Relaxed structures: amorphous Hf54Ta25Al14Si7 oxide

A learned potential made each cell by melting and quenching, and DFT then relaxed it at 0 K.

A cell of the glass, with its volume free (Al4Hf18O66Si2Ta8), relaxed in r2SCAN+rVV10:
98
Lattice="10.6545 0 0 0 10.6545 0 0 0 10.6545" pbc="T T T"
O 1.128 4.473 0.132
O 8.157 4.744 0.148
O 1.523 7.125 0.135
O 8.364 0.834 0.272
Al 9.996 4.714 0.398
Si 2.22 5.641 0.441
O 4.846 8.596 0.35
O 3.397 0.863 0.568
O 5.959 3.371 0.628
O 7.203 7.348 0.824
O 0.724 1.419 0.854
Hf 8.032 2.793 0.855
Hf 10.162 10.476 0.872
Al 4.861 1.935 1.001
Hf 6.375 5.411 1.025
Hf 3.314 9.549 1.011
O 1.24 9.326 1.226
O 10.261 6.126 1.598
Al 0.57 7.709 1.735
O 9.574 8.555 1.654
O 9.656 3.625 1.79
O 5.76 0.654 1.912
O 3.63 2.879 1.978
O 2.368 5.689 2.047
Ta 2.142 1.775 2.075
Ta 8.128 7.638 2.463
O 9.111 0.267 2.612
O 5.144 5.758 2.561
O 7.754 5.685 2.676
O 3.517 8.195 2.684
O 7.372 2.44 2.767
O 2.747 0.112 2.869
Ta 7.297 0.358 3.014
O 7.115 9.044 3.138
Hf 9.669 5.099 3.313
O 1.174 2.453 3.481
Hf 3.564 6.197 3.5
O 1.016 8.001 3.476
O 9.26 7.12 4.046
Ta 2.747 9.252 4.113
O 9.149 3.448 4.414
O 0.588 4.794 4.546
O 7.353 0.794 4.826
O 5.181 2.655 4.761
Hf 7.097 3.054 4.774
O 3.324 4.872 5.086
O 1.236 9.934 5.122
O 4.186 9.863 5.082
Ta 0.24 2.994 5.156
O 2.999 7.509 5.227
Hf 10.515 8.359 5.157
O 6.915 5.01 5.367
O 10.188 1.149 5.452
O 1.944 1.969 5.832
Hf 3.694 2.952 5.958
O 5.612 7.569 6.047
O 8.975 9.354 5.987
Al 8.556 0.649 6.238
O 0.444 6.789 6.245
O 7.996 2.429 6.522
Hf 2.547 6.005 6.703
Ta 0.906 0.457 6.879
Ta 6.529 6.126 6.851
Hf 4.209 8.856 6.864
O 0.022 3.317 7.057
O 8.953 5.447 7.19
O 0.539 9.198 7.344
O 2.885 10.525 7.259
O 4.623 5.718 7.378
O 2.819 4.116 7.518
O 7.396 0.067 7.575
O 4.568 2.297 7.638
Si 10.314 6.197 7.571
O 9.759 0.514 7.723
O 2.791 7.674 7.855
Hf 8.526 3.606 8.025
O 6.631 4.468 8.044
O 7.402 7.488 7.98
Hf 9.019 9.154 8.121
O 0.988 5.5 8.199
O 5.258 9.359 8.433
O 1.453 1.469 8.492
O 10.025 7.378 8.631
Hf 1.315 3.486 8.886
Hf 4.633 4.293 8.882
Hf 3.473 0.954 8.966
Hf 1.32 8.442 9.156
Ta 7.062 0.557 9.347
O 7.587 2.385 9.331
O 9.961 3.634 9.523
O 3.204 2.89 9.694
Hf 6.179 7.98 9.724
O 10.351 9.61 9.719
O 2.691 9.719 9.708
O 7.704 9.4 9.782
O 5.369 1.072 9.942
O 5.73 5.988 9.875
O 3.393 5.409 10.065

A cell of the glass, with its volume free (Al5Hf17O68Si2Ta9), relaxed in r2SCAN+rVV10:
101
Lattice="10.8786 0 0 0 10.8786 0 0 0 10.8786" pbc="T T T"
O 8.812 7.828 0.019
O 5.514 2.471 0.236
O 3.986 7.24 0.223
O 2.242 5.039 0.267
O 5.138 5.151 0.37
Hf 3.949 3.497 0.725
Hf 2.682 8.664 0.915
O 0.735 8.861 0.921
O 10.2 6.078 1.102
O 9.887 0.216 1.528
O 6.709 0.38 1.488
O 6.791 6.772 1.583
O 3.1 2.061 1.839
Ta 4.994 6.539 1.837
Hf 1.031 5.479 1.893
Hf 8.716 7.345 2.086
O 1.009 3.546 2.151
O 2.592 10.198 2.233
O 3.826 4.913 2.444
O 4.311 8.406 2.368
Hf 0.448 10.025 2.458
O 7.712 8.995 2.599
O 1.913 7.107 2.689
Si 1.898 2.395 2.85
O 10.207 8.413 3.147
Ta 7.165 10.671 3.13
O 0.893 1.158 3.282
O 0 5.714 3.808
O 8.321 6.116 3.802
O 5.323 6.535 3.787
O 6.347 1.581 3.92
O 8.173 3.503 3.944
Ta 3.583 9.57 3.874
O 8.932 0.049 4.115
Al 3.94 4.41 4.127
O 5.555 10.131 4.082
O 2.672 3.094 4.17
O 1.509 9.437 4.266
O 10.839 3.358 4.443
O 5.642 4.132 4.372
Hf 0.751 7.577 4.417
Si 6.769 3.008 4.564
Ta 9.437 4.703 4.817
Hf 10.428 1.346 4.917
O 3.524 0.348 4.971
Ta 6.682 6.459 5.06
O 3.652 8.216 5.139
O 7.209 8.195 5.312
O 3.061 5.147 5.479
Hf 5.503 0.748 5.799
Hf 1.424 3.869 5.807
O 9.982 7.824 5.772
Hf 8.697 9.444 5.901
O 1.262 1.773 5.992
O 9.284 2.523 6.003
O 6.633 2.606 6.144
O 7.391 0.158 6.213
O 7.955 5.264 6.151
O 1.52 7.158 6.318
O 10.424 10.65 6.314
Al 2.757 1.013 6.433
O 10.635 5.095 6.364
O 5.534 6.234 6.559
Hf 3.523 6.853 6.643
O 4.131 2.007 6.964
O 4.863 10.237 7.054
Hf 8.134 1.735 7.407
Hf 10.704 6.931 7.464
O 1.552 3.557 7.718
O 2.263 10.731 7.676
O 8.342 9.228 7.786
Ta 0.41 10.548 8.144
Hf 7.386 5.21 8.235
O 8.522 3.537 8.291
O 4.119 7.922 8.278
O 0.212 8.753 8.337
O 2.907 5.717 8.385
O 9.641 0.858 8.489
O 8.894 6.793 8.469
O 6.5 1.729 8.607
Al 4.768 2.58 8.621
O 5.569 4.323 8.618
Ta 4.175 9.861 8.782
O 6.415 6.834 9.173
O 0.309 5.983 9.287
O 4.404 0.823 9.442
Ta 1.588 4.396 9.387
Hf 7.605 8.483 9.408
Hf 4.584 6.077 9.502
O 3.326 3.306 9.649
O 5.817 9.582 9.776
Al 9.187 3.536 9.93
O 0.491 0.158 9.994
O 0.059 3.457 10.053
O 2.833 9.538 10.074
O 8.418 5.061 10.205
Al 9.633 6.351 10.245
O 8.115 10.371 10.261
Hf 6.265 0.798 10.413
Ta 9.584 0.573 10.614
O 8.533 2.128 10.735

A cell of the glass, with its volume free (Al4Hf18O68Si3Ta8), relaxed in r2SCAN+rVV10:
101
Lattice="10.8039 0 0 0 10.8039 0 0 0 10.8039" pbc="T T T"
Ta 1.033 1.36 0.125
Hf 1.32 5.305 0.137
Ta 4.706 1.172 0.238
O 6.911 4.273 0.232
O 3.106 4.611 0.442
O 6.528 0.161 0.493
O 8.506 9.367 0.577
Hf 9.103 7.444 0.733
O 0.973 3.249 0.828
Hf 4.952 4.63 0.905
O 10.286 5.748 1.02
O 5.481 8.507 1.018
O 10.207 0.829 1.085
O 3.95 10.551 1.248
Ta 8.555 3.855 1.254
O 4.991 2.555 1.478
Hf 8.408 0.309 1.609
O 7.882 2.228 1.733
O 8.174 5.689 2.141
O 5.59 6.041 2.105
O 1.904 1.446 2.17
Al 1.719 3.223 2.505
O 1.319 5.06 2.525
O 3.211 7.275 2.501
Ta 4.97 7.883 2.628
O 9.625 7.848 2.705
Hf 2.831 10.675 2.852
O 3.416 3.866 3.091
O 9.7 3.874 3.118
Hf 10.27 5.9 3.075
O 6.467 3.918 3.295
O 1.445 9.409 3.339
O 8.308 10.313 3.474
O 6.773 7.724 3.552
O 4.425 9.437 3.677
Hf 4.982 2.669 3.766
Ta 6.845 5.707 3.759
Hf 2.783 5.763 3.76
O 6.015 0.978 4.124
O 1.132 2.971 4.249
O 0.97 6.912 4.173
O 3.486 1.057 4.439
O 8.544 1.846 4.407
O 4.782 6.114 4.371
Hf 8.523 8.511 4.383
O 8.753 6.201 4.502
Si 1.12 8.48 4.607
Al 7.574 0.477 4.94
Ta 9.966 2.861 4.851
Al 5.045 10.505 4.922
O 10.528 9.084 5.222
O 6.632 9.688 5.375
O 4.85 3.371 5.601
O 2.634 5.272 5.708
O 6.756 5.4 5.674
O 2.346 8.479 5.695
O 10.772 1.346 5.829
Hf 1.986 1.97 5.966
O 9.195 3.835 6.223
O 8.203 7.965 6.266
Hf 4.705 5.361 6.401
O 8.795 10.724 6.354
O 4.398 10.042 6.503
Al 10.619 10.44 6.46
O 1.763 10.764 6.465
O 10.606 6.03 6.605
O 6.716 1.207 6.696
Hf 8.567 5.937 6.654
Si 2.864 9.587 6.811
O 4.67 7.316 6.931
O 0.904 3.46 6.98
Hf 6.3 8.541 7.143
O 3.372 2.046 7.332
Ta 1.424 5.413 7.333
Hf 5.259 2.398 7.544
Si 7.927 0.531 7.624
O 5.793 4.281 7.95
O 7.043 6.796 7.887
O 0 9.642 8.036
O 3.366 5.336 8.052
O 1.614 7.167 8.061
O 8.693 1.705 8.372
O 2.823 9.179 8.382
O 7.326 10.029 8.431
Hf 9.996 3.277 8.47
O 8.653 4.89 8.467
Hf 3.705 7.156 8.966
O 5.318 8.553 9.035
O 0.692 4.79 9.107
O 5.456 1.631 9.349
O 0.418 1.87 9.28
Hf 6.879 5.459 9.324
Ta 0.984 8.755 9.341
O 5.027 5.935 10.089
O 10.407 7.73 10.099
O 2.254 7.171 10.418
O 7.49 7.159 10.443
Hf 6.704 9.153 10.351
O 2.962 1.562 10.464
O 9.408 3.499 10.5
O 1.26 10.17 10.558

A cell of the glass, with its volume free (Al6Hf18O69Si2Ta8), relaxed in r2SCAN+rVV10:
103
Lattice="10.8285 0 0 0 10.8285 0 0 0 10.8285" pbc="T T T"
O 5.338 7.758 0.154
O 2.635 3.452 0.521
O 7.947 0.577 0.869
O 6.205 2.33 0.886
O 3.719 5.8 0.963
O 8.175 6.327 1.022
Hf 7.517 4.042 1.262
Hf 7.107 8.04 1.26
O 0.65 7.706 1.634
O 1.152 10.212 1.559
Hf 10.088 6.184 1.659
O 9.455 4.087 1.794
O 0.887 4.751 1.769
Hf 9.823 10.671 1.933
Ta 2.934 4.529 2.164
O 8.6 9.001 2.202
O 6.123 9.805 2.206
Ta 6.623 0.882 2.27
O 6.599 4.949 2.747
O 3.495 8.342 2.74
O 10.001 1.667 2.817
Al 10.792 3.261 2.842
O 1.773 2.761 2.854
O 4.266 3.4 2.857
O 7.356 2.548 3.029
Hf 1.594 8.828 3.076
O 4.894 0.951 3.178
O 6.709 7.684 3.325
O 8.009 0.23 3.55
O 9.456 6.243 3.526
O 10.63 9.743 3.587
Hf 4.542 9.664 3.706
O 2.711 10.668 3.714
O 2.382 5.282 3.801
Al 7.519 9.274 3.826
Ta 3.032 1.765 3.895
Hf 5.879 3.542 4.208
Hf 7.566 6.099 4.165
O 10.357 3.488 4.586
Hf 8.722 2.006 4.676
O 8.034 4.128 4.821
O 1.414 7.738 4.774
O 6.227 9.789 4.944
O 5.589 5.313 5.087
O 4.268 2.562 5.173
Al 1.739 6.06 5.206
O 8.543 8.648 5.194
Al 9.988 9.633 5.176
O 1.833 1.731 5.277
O 9.797 0.534 5.569
O 6.713 2.202 5.597
O 3.999 9.113 5.588
Ta 9.513 4.579 6.086
O 8.36 6.184 6.093
O 3.089 6.568 6.216
O 0.512 9.5 6.238
O 0.366 5.535 6.265
Hf 0.821 0.67 6.641
Hf 2.288 8.562 6.57
Al 5.518 9.533 6.582
O 9.143 2.75 6.767
O 6.051 7.519 6.771
Al 7.963 7.833 6.762
Hf 4.78 5.875 6.89
Hf 5.23 2.404 7.014
O 3.588 4.037 7.105
O 5.159 0.438 7.182
O 2.456 10.534 7.271
O 6.195 4.441 7.415
O 0.99 2.562 7.632
O 9.473 7.99 7.716
O 7.305 9.287 7.736
Si 2.44 3.286 7.996
O 1.538 7.485 8.045
O 9.371 4.789 8.128
O 4.531 9.057 8.197
O 10.48 0.331 8.282
O 3.427 2.058 8.496
Hf 10.733 6.596 8.497
Hf 9.746 2.173 8.678
Hf 3.751 0.03 8.798
O 6.218 2.583 8.839
O 7.406 6.481 8.762
Ta 7.34 4.579 8.925
O 8.262 0.721 9.028
O 1.855 4.49 8.973
Hf 6.132 8.045 9.014
O 4.495 6.469 9.058
Hf 9.171 9.603 9.076
O 10.577 8.162 9.832
O 2.184 10.339 9.911
O 8.354 3.146 10.001
O 5.422 0.139 10.081
Ta 6.823 1.34 10.109
O 0.105 2.525 10.29
O 7.631 8.842 10.274
O 10.731 5.655 10.396
O 6.445 4.783 10.525
Ta 1.016 4.062 10.641
Si 3.961 6.898 10.59
O 2.633 7.818 10.61
Ta 1.141 9.097 10.826
O 10.161 10.25 10.799

A cell of the glass, with its volume free (Al4Hf18O68Si3Ta8), relaxed in r2SCAN+rVV10:
101
Lattice="10.7972 0 0 0 10.7972 0 0 0 10.7972" pbc="T T T"
O 3.754 3.142 0.023
O 3.677 8.476 0.06
Ta 1.869 3.004 0.406
Hf 9.209 3.37 0.45
O 7.88 8.507 0.551
O 1.197 10.263 0.778
O 7.282 3.413 0.918
O 7.28 6.093 0.864
O 1.392 7.604 0.913
Hf 10.388 8.627 0.859
O 7.641 0.497 1.142
O 2.148 4.858 1.468
Ta 2.545 9.268 1.508
O 10.178 4.752 1.641
O 5.1 4.753 1.903
O 2.051 2.147 2.015
Al 7.485 7.434 2.172
O 9.44 7.373 2.164
Hf 7.198 1.927 2.316
O 9.322 2.455 2.402
O 9.819 9.895 2.403
O 5.728 7.375 2.484
O 5.287 1.709 2.554
O 3.511 10.38 2.639
Si 5.032 5.999 2.896
Si 2.371 5.136 3.056
Ta 9.851 5.771 3.089
O 1.572 8.766 3.079
O 3.423 6.383 3.234
O 7.928 5.83 3.306
Hf 3.591 1.985 3.417
O 7.495 8.856 3.481
O 2.914 3.842 3.795
O 0.981 5.657 3.792
O 8.013 0.775 4.115
Ta 9.264 9.913 4.118
O 7.421 3.196 4.157
Hf 9.548 2.34 4.398
O 5.453 5.635 4.474
Hf 2.602 9.552 4.549
O 9.727 4.481 4.615
O 4.399 8.619 4.624
O 2.618 0.817 4.701
Al 7.181 4.92 4.716
O 9.977 8.123 4.698
O 10.469 0.416 4.828
Ta 6.285 9.033 4.991
O 4.795 2.51 5.173
O 0.614 2.766 5.373
O 5.859 10.749 5.414
O 2.183 7.756 5.641
Hf 6.666 1.852 5.653
Hf 0.67 4.754 5.795
O 8.003 6.19 5.799
Hf 3.965 6.897 5.804
O 8.068 9.24 5.934
O 2.643 5.036 6.104
O 8.67 2.219 6.3
O 1.701 10.054 6.331
Hf 1.479 1.219 6.354
O 6.482 4.15 6.364
O 5.949 7.707 6.351
Ta 9.208 7.72 6.445
Hf 4.252 3.814 6.669
O 0.031 6.457 6.779
O 3.022 2.109 7.298
O 4.677 5.764 7.264
Hf 6.657 5.908 7.391
Hf 1.434 8.389 7.512
O 10.245 8.823 7.53
O 6.248 1.647 7.613
O 10.484 4.067 7.581
O 3.648 8.137 7.723
Al 9.586 2.53 7.758
O 0.074 1.3 7.916
O 8.517 6.754 8.118
O 4.637 3.649 8.579
Hf 10.588 5.709 8.854
O 1.503 6.876 8.933
Si 7.051 1.481 9.029
O 1.653 9.753 8.952
Hf 4.104 1.797 9.131
O 4.588 10.537 9.067
O 8.475 2.355 9.153
O 6.32 7.881 9.244
Ta 4.619 8.714 9.213
O 7.371 10.722 9.234
O 6.742 5.28 9.303
Hf 0.548 0.362 9.696
O 2.269 1.479 9.963
O 1.207 4.613 10.006
O 9.131 4.943 10.002
O 5.943 2.076 10.075
Ta 7.904 6.808 10.107
O 9.854 7.278 10.194
O 4.271 5.895 10.337
O 9.761 10.104 10.379
Hf 2.404 6.21 10.619
Hf 5.524 4.311 10.709
Al 8.023 10.176 10.727
O 0.057 2.246 10.752

A cell of the glass, with its volume free (Al5Hf18O70Si2Ta9), relaxed in r2SCAN+rVV10:
104
Lattice="10.9715 0 0 0 10.9715 0 0 0 10.9715" pbc="T T T"
O 1.47 5.86 0.079
O 2.392 8.367 0.226
O 6.477 0.888 0.438
Ta 5.68 2.715 0.474
O 9.89 5.648 0.503
Hf 8.292 10.728 0.455
O 7.555 6.275 0.63
O 3.962 1.66 0.772
O 7.262 3.697 0.838
Hf 5.66 5.731 0.917
Hf 9.05 7.457 1.095
O 0.807 10.28 1.308
O 8.923 1.308 1.538
Ta 2.143 6.912 1.586
Hf 5.003 10.676 1.624
O 3.747 6.122 1.73
O 1.837 2.624 1.829
O 9.308 9.505 2.031
O 6.903 9.979 1.995
O 0.001 7.504 2.126
O 5.076 3.294 2.274
Al 3.512 2.31 2.461
O 10.269 3.858 2.508
O 4.253 9.141 2.488
Ta 0.216 9.383 2.784
O 5.959 5.776 2.938
Ta 9.342 2.378 2.985
O 1.499 5.617 3.021
O 8.326 7.362 3.017
O 3.918 0.689 3.071
O 1.943 8.247 3.191
Al 7.849 9.203 3.33
Hf 1.092 3.719 3.656
O 10.827 1.661 3.822
O 3.109 3.38 3.836
Al 7.013 6.639 4.022
O 1.306 10.51 3.962
Hf 3.288 9.864 4.076
Hf 4.886 4.454 4.154
O 8.082 2.845 4.317
Hf 0.543 6.858 4.414
O 6.665 8.336 4.42
O 10.487 8.617 4.532
O 8.386 10.539 4.461
O 10.965 4.983 4.987
O 5.21 10.618 5.009
Al 0.935 0.861 5.139
O 5.48 2.738 5.123
O 3.73 5.624 5.148
O 6.724 5.327 5.278
O 1.215 2.623 5.526
O 3.952 8.666 5.53
O 2.796 0.567 5.551
Al 5.74 8.967 5.785
O 1.645 7.615 5.898
Ta 4.583 1.159 5.958
O 10.671 10.896 6.062
Ta 7.467 2.96 6.174
Ta 8.528 10.923 6.268
O 6.86 1.112 6.356
Hf 3.577 6.981 6.622
O 10.253 7.061 6.564
O 5.635 7.419 6.727
Hf 0.129 8.93 6.687
O 7.09 9.654 6.803
O 8.587 4.425 6.903
O 9.015 1.778 6.968
Hf 10.435 5.209 7.028
O 3.366 2.766 7.104
Si 1.727 3.01 7.056
O 1.382 4.574 7.294
O 6.144 3.59 7.367
Hf 6.593 5.748 7.398
O 9.296 9.595 7.62
O 4.663 0.442 7.664
O 0.752 2.062 7.944
O 4.555 5.527 7.881
O 7.948 7.148 8.125
O 1.007 9.443 8.33
O 3.076 7.716 8.4
Hf 4.405 3.744 8.664
Ta 7.725 8.873 8.663
O 5.833 9.114 8.917
Hf 10.099 1.587 9.016
O 10.374 5.407 9.097
Hf 5.692 0.236 9.34
O 6.911 5.099 9.306
O 7.678 10.956 9.33
O 5.522 2.246 9.514
O 8.727 2.833 9.526
O 2.706 3.226 9.663
Hf 4.042 8.41 9.894
O 1.984 0.374 10.152
O 10.085 10.857 10.22
Hf 0.817 9.673 10.278
Hf 8.425 4.589 10.364
Si 0.032 6.174 10.391
O 10.705 7.795 10.419
O 0.133 2.452 10.558
O 8.21 8.757 10.597
O 4.797 4.286 10.723
O 5.18 7.19 10.749
O 4.49 10.274 10.68
Ta 1.912 2.086 10.877
